Relaxed point defects in SiCd2O4 (Fddd)

Each is one defect in a periodic cell, named by the atoms that it adds and removes. Nearby atoms may have rearranged, and its site needn't be the most stable one. Unless it was free, the lattice is the bulk crystal's, which may come from another functional.

Si in place of one O atom (Cd16O31Si9, charge +3, atomic moments summing to 0.6 μB), loosely relaxed in r2SCAN:
56
Lattice="6.013 -5.9355 4.9071 -6.013 -5.9355 4.9071 6.013 -5.9355 -4.9071" pbc="T T T"
Cd 5.334 -7.433 -3.032
O 3.308 -6.616 -2.416
O 7.38 -8.312 -2.227
Cd 3.81 -4.512 -1.948
Si 2.311 -7.437 -1.44
O 1.199 -6.323 -0.782
Cd 3.775 -10.331 -0.732
Cd 9.769 -10.337 -0.479
O 3.07 -8.163 -0.207
Cd 1.16 -4.055 0.015
O 4.609 -5.333 0.097
O 1.782 -11.083 0.163
O 3.193 -3.193 0.271
O 7.587 -11.299 0.353
O 5.657 -9.599 0.45
Cd 5.222 -7.404 0.554
Cd -0.916 -7.549 0.813
Si 0.733 -10.294 1.156
Si 3.771 -4.434 1.166
Si 6.699 -10.418 1.387
Cd 5.222 -13.736 1.756
O 2.435 -5.191 1.756
Cd 2.257 -7.339 1.87
O -0.146 -11.251 2.143
O -1.178 -3.672 2.095
O 1.548 -9.359 2.223
O 7.455 -14.352 2.499
O 7.587 -9.649 2.511
O 4.326 -8.249 2.594
O 0.152 -6.575 2.642
O 6.235 -6.562 2.617
O 3.182 -12.375 2.788
Cd 3.511 -10.212 2.773
O -1.764 -8.303 2.755
Cd 0.743 -4.478 3.212
Si 5.727 -11.881 3.425
Si 5.237 -7.364 3.638
Si 2.209 -13.332 3.742
Si -0.766 -7.417 3.726
Cd 0.715 -10.429 4.286
O 4.177 -6.487 4.516
O 1.212 -12.502 4.723
O 0.203 -8.337 4.695
O 3.115 -14.217 4.796
O 6.172 -8.112 4.759
O -1.573 -6.458 4.781
O 5.001 -11.277 4.86
O 2.946 -9.635 4.947
O 5.814 -15.392 5.023
Cd 2.303 -7.503 5.34
Cd -3.686 -7.169 5.578
Si 3.892 -10.455 5.972
Cd 2.165 -13.452 6.869
O 3.06 -11.432 6.958
O -1.323 -9.834 7.3
Cd 0.848 -10.46 7.883

Si in place of one O atom (Cd16O31Si9, charge -1, atomic moments summing to 0.6 μB), loosely relaxed in r2SCAN:
56
Lattice="6.013 -5.9355 4.9071 -6.013 -5.9355 4.9071 6.013 -5.9355 -4.9071" pbc="T T T"
Cd 5.295 -7.394 -3.016
O 7.288 -8.323 -2.252
O 3.198 -6.595 -2.304
Cd 3.762 -4.484 -1.942
Si 2.338 -7.491 -1.236
Cd 9.804 -10.305 -0.655
Cd 0.78 -4.401 -0.567
Cd 3.836 -10.39 -0.44
O 1.365 -6.583 -0.276
O 3.253 -8.289 -0.135
O 7.871 -11.225 -0.003
O 5.997 -9.439 0.076
O 4.578 -5.413 0.084
O 1.683 -11.196 0.23
O -0.206 -9.489 0.195
O 2.866 -3.506 0.179
Cd 5.241 -7.455 0.684
Si 6.95 -10.362 1.037
Si 3.714 -4.523 1.138
Si 0.724 -10.341 1.245
Cd 2.193 -7.374 1.834
Cd 5.426 -13.769 1.941
O 7.873 -9.514 2.091
O 2.694 -5.286 2.135
Si 5.522 -11.476 2.327
O -0.203 -11.226 2.263
O 1.586 -9.416 2.275
O -1.423 -3.476 2.384
O -1.632 -8.341 2.589
O 7.55 -14.438 2.678
O 2.661 -12.18 2.664
O 4.209 -8.066 2.723
O 0.214 -6.578 2.693
O 6.288 -6.622 2.683
Cd 0.671 -4.463 2.906
Cd 3.61 -10.192 3.11
Si 2.11 -13.289 3.68
Si -0.756 -7.465 3.652
Si 5.278 -7.357 3.733
Cd 0.718 -10.464 4.328
O 3.242 -14.101 4.542
O -1.754 -6.583 4.585
O 0.164 -8.364 4.687
O 6.183 -8.271 4.748
O 1.201 -12.554 4.835
O 4.427 -6.43 4.768
O 2.828 -9.528 5.158
Cd 5.277 -13.31 5.389
O 4.83 -11.206 5.391
Cd 2.281 -7.392 5.459
Cd -3.695 -7.344 5.573
Si 3.76 -10.351 6.246
Cd 2.351 -13.347 6.769
O -1.231 -9.808 7.109
O 2.832 -11.277 7.207
Cd 0.847 -10.511 8.019

Si in place of one Cd atom (Cd15O32Si9, charge +2), loosely relaxed in r2SCAN:
56
Lattice="6.013 -5.9355 4.9071 -6.013 -5.9355 4.9071 6.013 -5.9355 -4.9071" pbc="T T T"
Cd 5.209 -7.506 -3.054
O 3.259 -6.57 -2.183
O 7.191 -8.123 -2.145
Cd 3.434 -4.409 -2.107
Si 2.242 -7.453 -1.222
Cd 9.742 -10.251 -0.634
Cd 3.762 -10.608 -0.527
O 3.137 -8.417 -0.246
O 1.322 -6.566 -0.191
O 4.899 -5.375 0.133
O 2.895 -3.692 0.072
O 1.595 -11.377 0.215
O 5.734 -9.624 0.162
O -0.226 -9.546 0.224
O 7.765 -11.202 0.275
Cd 5.086 -7.617 0.686
Si 0.771 -10.385 1.213
Si 6.701 -10.379 1.24
Si 3.817 -4.481 1.154
Cd 2.248 -7.476 1.877
Cd 5.255 -13.328 2.014
O 1.763 -9.581 2.187
O 7.537 -9.379 2.223
O 2.88 -5.362 2.156
O 5.822 -11.245 2.301
O -1.164 -3.714 2.337
O -0.23 -11.116 2.441
O -1.75 -8.32 2.508
O 7.301 -14.177 2.604
O 3.211 -12.444 2.557
O 6.174 -6.538 2.576
O 4.292 -8.242 2.746
O 0.367 -6.811 2.915
Cd 0.796 -4.523 3.049
Cd 3.677 -10.334 3.159
Si 2.189 -13.114 3.622
Si -0.713 -7.781 3.648
Si 5.292 -7.357 3.707
Si 0.147 -10.763 4.045
O 0.045 -9.147 4.32
O 1.336 -11.845 4.396
Cd 6.668 -10.409 4.356
O 6.228 -8.271 4.708
O 2.975 -13.978 4.759
O -1.513 -6.943 4.803
O 4.448 -6.406 4.752
O 4.651 -11.312 5.152
O 3.039 -9.327 5.216
Cd 5.261 -13.36 5.491
Cd -3.736 -7.531 5.494
Cd 2.353 -7.339 5.48
Si 3.811 -10.358 6.197
Cd 2.233 -13.263 6.83
O -1.305 -9.53 7.098
O 2.813 -11.198 7.21
Cd 0.762 -10.367 7.903

One Cd vacancy (Cd31O64Si16, charge -2), loosely relaxed in r2SCAN:
111
Lattice="3.0065 -5.9355 -9.8143 -3.0065 -5.9355 9.8143 -12.026 0 0" pbc="T T T"
O -9.212 -5.38 -7.693
O -3.217 -5.299 -7.572
O -5.841 -6.542 -7.164
O 0.17 -6.539 -7.193
Cd 0.99 -4.487 -6.68
Cd -5.5 -4.414 -6.678
Si -0.745 -7.409 -6.154
Si -6.77 -7.422 -6.128
Cd -2.256 -4.452 -5.54
O -5.766 -8.315 -5.172
O 0.181 -8.304 -5.145
O -7.685 -6.619 -5.072
O -1.681 -6.55 -5.119
O 1.416 -5.487 -4.682
O -4.279 -5.343 -4.669
O -0.232 -3.562 -4.677
O -5.932 -3.417 -4.676
Cd -9.685 -7.388 -4.4
Cd -3.743 -7.427 -4.333
Si 0.672 -4.482 -3.67
Si -5.185 -4.42 -3.665
Cd -6.756 -7.39 -3.091
Cd -0.711 -7.406 -3.069
O -7.335 -9.501 -2.672
O -1.323 -9.505 -2.673
O -6.175 -5.282 -2.68
O -10.361 -3.622 -2.685
O -0.264 -5.291 -2.585
O -4.251 -3.608 -2.582
O -10.697 -8.295 -2.283
O -4.706 -8.292 -2.257
O -8.828 -6.541 -2.269
O -1.698 -2.347 -2.275
O -2.808 -6.576 -2.248
O -7.713 -2.341 -2.242
Cd -8.267 -4.444 -2.051
Cd -11.264 -10.388 -1.896
Cd -5.272 -10.385 -1.881
Cd -2.259 -4.457 -1.853
Si -9.765 -7.418 -1.261
Si -0.762 -1.483 -1.256
Si -3.759 -7.429 -1.233
Si -6.76 -1.474 -1.238
Cd -8.268 -10.379 -0.566
Cd -2.255 -10.393 -0.565
Cd -11.259 -4.451 -0.584
Cd -5.277 -4.451 -0.579
O -8.811 -8.279 -0.249
O -2.837 -8.307 -0.202
O -10.705 -6.551 -0.235
O -4.686 -6.544 -0.211
O -11.857 -2.361 -0.229
O -5.823 -2.348 -0.217
O -7.683 -0.595 -0.208
O -1.711 -0.622 -0.241
O -0.187 -9.52 0.149
O -10.333 -11.261 0.152
O -4.346 -11.265 0.185
O -6.176 -9.502 0.19
O -7.336 -5.325 0.152
O -1.323 -5.341 0.22
O -9.198 -3.56 0.156
O -3.189 -3.58 0.218
Cd -6.761 -7.416 0.562
Cd -0.742 -7.438 0.58
Cd -9.775 -1.471 0.57
Cd -3.764 -1.48 0.572
Si -11.272 -10.389 1.197
Si -5.26 -10.384 1.229
Si -2.258 -4.462 1.233
Si -8.263 -4.44 1.167
Cd -9.767 -7.403 1.848
Cd -3.739 -7.449 1.89
Cd -6.783 -1.453 1.886
Cd -0.751 -1.498 1.854
O -10.325 -9.458 2.116
O -4.295 -9.537 2.243
O -9.199 -5.313 2.195
O -3.204 -5.333 2.243
O -7.319 -3.576 2.191
O -1.319 -3.581 2.246
O -7.692 -8.3 2.615
O -11.854 -6.53 2.646
O -5.822 -6.55 2.641
O -10.682 -2.376 2.632
O -1.67 -8.293 2.656
O -4.711 -2.349 2.653
Cd -11.27 -4.452 3.034
Cd -5.264 -4.45 3.02
Si -12.765 -7.417 3.696
Si -6.777 -7.428 3.653
Cd -8.26 -4.459 4.285
Cd -2.26 -4.443 4.328
O -5.84 -8.287 4.686
O -7.701 -6.531 4.661
O -1.744 -6.525 4.652
O -11.853 -8.221 4.753
O -10.317 -5.31 5.1
O -4.336 -5.325 5.104
O -12.219 -3.59 5.103
O -6.193 -3.58 5.099
Cd -9.856 -7.446 5.427
Cd -3.774 -7.414 5.467
Si -11.268 -4.451 6.122
Si -5.265 -4.451 6.128
Cd -12.792 -7.446 6.731
Cd -6.8 -7.432 6.738
O -12.196 -5.339 7.139
O -6.202 -5.329 7.144
O -8.836 -6.543 7.545
O -2.82 -6.545 7.545
